Relaxed surfaces of V3PdAu2 (C2/m)

Miller indices refer to the conventional cell with roughly a = 13.2 Å, b = 4.4 Å, c = 6.2 Å, beta = 90.2°. A slab's termination, or an adsorbate's site, needn't be the most stable one. Unless it was free, the lattice is the bulk crystal's, which may come from another functional.

A (001) slab (16 Au, 8 Pd and 24 V atoms), relaxed in r2SCAN:
48
Lattice="4.5733 0 0 0 13.6924 0 0 0 24.7311" pbc="T T F"
Au 0 1.16 7.21
Au 2.287 8.006 7.21
Au 2.287 3.394 7.307
Pd 0 5.624 7.322
Au 0 10.241 7.307
Pd 2.287 12.47 7.322
V 2.287 0.961 8.71
V 2.287 5.761 8.726
V 0 7.808 8.71
V 0 12.607 8.726
V 0 3.43 8.755
V 2.287 10.276 8.755
V 0 1.121 10.147
V 0 5.688 10.15
V 2.287 7.967 10.147
V 2.287 12.534 10.15
V 2.287 3.37 10.152
V 0 10.216 10.152
Pd 2.287 1.07 11.488
Au 2.287 5.69 11.545
Pd 0 7.916 11.488
Au 0 12.537 11.545
Au 0 3.401 11.564
Au 2.287 10.247 11.564
Au 0 1.086 13.186
Au 2.287 3.376 13.167
Pd 0 5.707 13.243
Au 2.287 7.932 13.186
Au 0 10.222 13.167
Pd 2.287 12.553 13.243
V 2.287 1.089 14.581
V 0 3.407 14.579
V 2.287 5.656 14.584
V 0 7.935 14.581
V 2.287 10.253 14.579
V 0 12.502 14.584
V 0 1.015 16.005
V 2.287 3.347 15.976
V 0 5.815 16.021
V 2.287 7.862 16.005
V 0 10.193 15.976
V 2.287 12.661 16.021
Pd 2.287 1.153 17.409
Au 0 3.382 17.424
Pd 0 7.999 17.409
Au 2.287 10.228 17.424
Au 2.287 5.617 17.521
Au 0 12.463 17.521
